Relaxed structures: Fm-3m Mg2Si(111) on Fm-3m Li2S(111)

3 cells of Mg2Si(111) on 4 of Li2S(111), with [11-2] along [10-1]; the film is strained by +3.4% and +3.4% in the plane and −1.3% along its normal. The learned potential PET-MAD placed the film on the substrate, for up to three pairs of terminations. DFT then relaxed up to 6 Å on each side of the interface, with the rest of the substrate held and the rest of the film rigid, and the same atoms of each slab alone.

The interface (48 Li, 42 Mg, 24 S and 21 Si atoms), relaxed in r2SCAN+rVV10:
135
Lattice="8.0042 0 0 -4.0021 6.9318 0 0 0 56" pbc="T T F"
Li 0.004 0.002 6.627
Li 4.006 0.002 6.627
Li -1.997 3.468 6.627
Li 2.005 3.468 6.627
S 2.005 1.157 7.287
S 6.007 1.157 7.287
S 0.004 4.623 7.287
S 4.006 4.623 7.287
Li 0.004 2.313 8.133
Li 4.006 2.313 8.133
Li -1.997 5.779 8.133
Li 2.005 5.779 8.133
Li 2.002 1.155 9.744
Li 6.004 1.155 9.744
Li 0.001 4.621 9.744
Li 4.003 4.621 9.744
S 0.001 2.311 10.572
S 4.003 2.311 10.572
S -2 5.777 10.572
S 2.002 5.777 10.572
Li 0 0 11.372
Li 4.002 0 11.372
Li -2.001 3.466 11.372
Li 2.001 3.466 11.372
Li 0 2.311 13.006
Li 4.002 2.311 13.006
Li -2.001 5.777 13.006
Li 2.001 5.777 13.006
S 0 0 13.822
S 4.002 0 13.822
S -2.001 3.466 13.822
S 2.001 3.466 13.822
Li 2.001 1.155 14.639
Li 6.003 1.155 14.639
Li 0 4.621 14.639
Li 4.002 4.621 14.639
Li 0 0 16.273
Li 4.002 0 16.273
Li -2.001 3.466 16.273
Li 2.001 3.466 16.273
S 2.001 1.155 17.09
S 6.003 1.155 17.09
S 0 4.621 17.09
S 4.002 4.621 17.09
Li 0 2.311 17.907
Li 4.002 2.311 17.907
Li -2.001 5.777 17.907
Li 2.001 5.777 17.907
Li 2.001 1.155 19.541
Li 6.003 1.155 19.541
Li 0 4.621 19.541
Li 4.002 4.621 19.541
S -0.001 2.284 20.338
S 3.98 2.327 20.34
S -1.976 5.789 20.339
S 2.001 5.777 20.397
Li -2.002 3.467 21.134
Li 4.038 0.033 21.218
Li 1.957 3.483 21.219
Li 4.012 6.885 21.219
Li 4.077 2.327 22.736
Li -0.047 2.368 22.73
Li -2.014 5.709 22.734
Li 2.001 5.78 22.973
S -1.998 3.466 23.533
S 4.131 0.221 23.721
S 1.746 3.47 23.722
S -3.871 6.708 23.719
Li 2 1.157 24.407
Li 6.534 1.305 24.548
Li 3.872 4.122 24.535
Li -0.377 4.992 24.544
Mg 4.518 1.047 26.36
Mg 0.859 3.388 26.366
Mg -3.336 5.968 26.373
Si -0.703 1.22 27.162
Si 3.432 3.494 27.161
Si -0.676 5.701 27.165
Mg 2.02 1.165 28.132
Mg -1.983 3.471 28.077
Mg 2.019 5.787 28.076
Mg -0.674 1.183 29.898
Mg 3.384 3.486 29.898
Mg -0.655 5.75 29.899
Si 2.021 1.166 30.792
Si -1.982 3.474 30.823
Si 2.021 5.786 30.787
Mg 4.69 1.167 31.69
Mg 0.688 3.478 31.69
Mg -3.314 5.788 31.69
Mg 2.023 1.168 33.519
Mg -1.979 3.478 33.519
Mg 2.023 5.789 33.519
Si 4.691 1.167 34.405
Si 0.689 3.477 34.405
Si -3.313 5.788 34.405
Mg -0.646 1.167 35.293
Mg 3.356 3.478 35.293
Mg -0.646 5.788 35.293
Mg 4.691 1.168 37.122
Mg 0.689 3.478 37.122
Mg -3.313 5.789 37.122
Si -0.645 1.167 38.008
Si 3.357 3.477 38.008
Si -0.645 5.788 38.008
Mg 2.022 1.167 38.896
Mg -1.98 3.478 38.896
Mg 2.022 5.788 38.896
Mg -0.645 1.168 40.725
Mg 3.357 3.478 40.725
Mg -0.645 5.789 40.725
Si 2.023 1.167 41.611
Si -1.979 3.477 41.611
Si 2.023 5.788 41.611
Mg 4.69 1.167 42.499
Mg 0.688 3.478 42.499
Mg -3.314 5.788 42.499
Mg 2.023 1.168 44.328
Mg -1.979 3.478 44.328
Mg 2.023 5.789 44.328
Si 4.691 1.167 45.191
Si 0.689 3.478 45.191
Si -3.313 5.789 45.191
Mg -0.645 1.167 46.108
Mg 3.357 3.478 46.108
Mg -0.645 5.789 46.108
Mg 4.688 1.165 47.884
Mg 0.686 3.475 47.884
Mg -3.316 5.786 47.884
Si -0.65 1.163 48.861
Si 3.352 3.473 48.861
Si -0.65 5.784 48.861
Mg 2.016 1.164 49.458
Mg -1.986 3.474 49.458
Mg 2.016 5.785 49.458

The strained slab of Fm-3m Mg2Si(111) alone (42 Mg and 21 Si atoms), relaxed in r2SCAN+rVV10:
63
Lattice="8.0042 0 0 -4.0021 6.9318 0 0 0 36" pbc="T T F"
Mg 4.699 1.168 6.552
Mg 0.697 3.48 6.552
Mg -3.306 5.79 6.552
Si -0.637 1.168 7.145
Si 3.364 3.478 7.145
Si -0.639 5.788 7.145
Mg 2.031 1.168 8.124
Mg -1.971 3.478 8.124
Mg 2.03 5.789 8.124
Mg -0.635 1.167 9.9
Mg 3.366 3.478 9.9
Mg -0.636 5.788 9.9
Si 2.032 1.168 10.815
Si -1.97 3.478 10.814
Si 2.032 5.789 10.815
Mg 4.699 1.168 11.68
Mg 0.697 3.478 11.68
Mg -3.305 5.789 11.68
Mg 2.032 1.168 13.509
Mg -1.97 3.479 13.509
Mg 2.032 5.79 13.509
Si 4.7 1.167 14.395
Si 0.698 3.478 14.395
Si -3.304 5.788 14.395
Mg -0.637 1.168 15.283
Mg 3.365 3.478 15.283
Mg -0.637 5.789 15.283
Mg 4.7 1.168 17.112
Mg 0.698 3.479 17.112
Mg -3.304 5.79 17.112
Si -0.636 1.167 17.998
Si 3.366 3.478 17.998
Si -0.636 5.788 17.998
Mg 2.031 1.168 18.886
Mg -1.971 3.478 18.886
Mg 2.031 5.789 18.886
Mg -0.636 1.168 20.715
Mg 3.366 3.479 20.715
Mg -0.636 5.79 20.715
Si 2.032 1.167 21.601
Si -1.97 3.478 21.601
Si 2.032 5.788 21.601
Mg 4.699 1.168 22.489
Mg 0.697 3.478 22.489
Mg -3.305 5.789 22.489
Mg 2.032 1.168 24.318
Mg -1.97 3.479 24.318
Mg 2.032 5.79 24.318
Si 4.7 1.168 25.181
Si 0.698 3.478 25.181
Si -3.304 5.789 25.181
Mg -0.636 1.168 26.098
Mg 3.366 3.478 26.098
Mg -0.636 5.789 26.098
Mg 4.697 1.165 27.874
Mg 0.695 3.476 27.874
Mg -3.307 5.787 27.874
Si -0.641 1.163 28.851
Si 3.361 3.474 28.851
Si -0.641 5.784 28.851
Mg 2.025 1.164 29.448
Mg -1.977 3.475 29.448
Mg 2.025 5.785 29.448
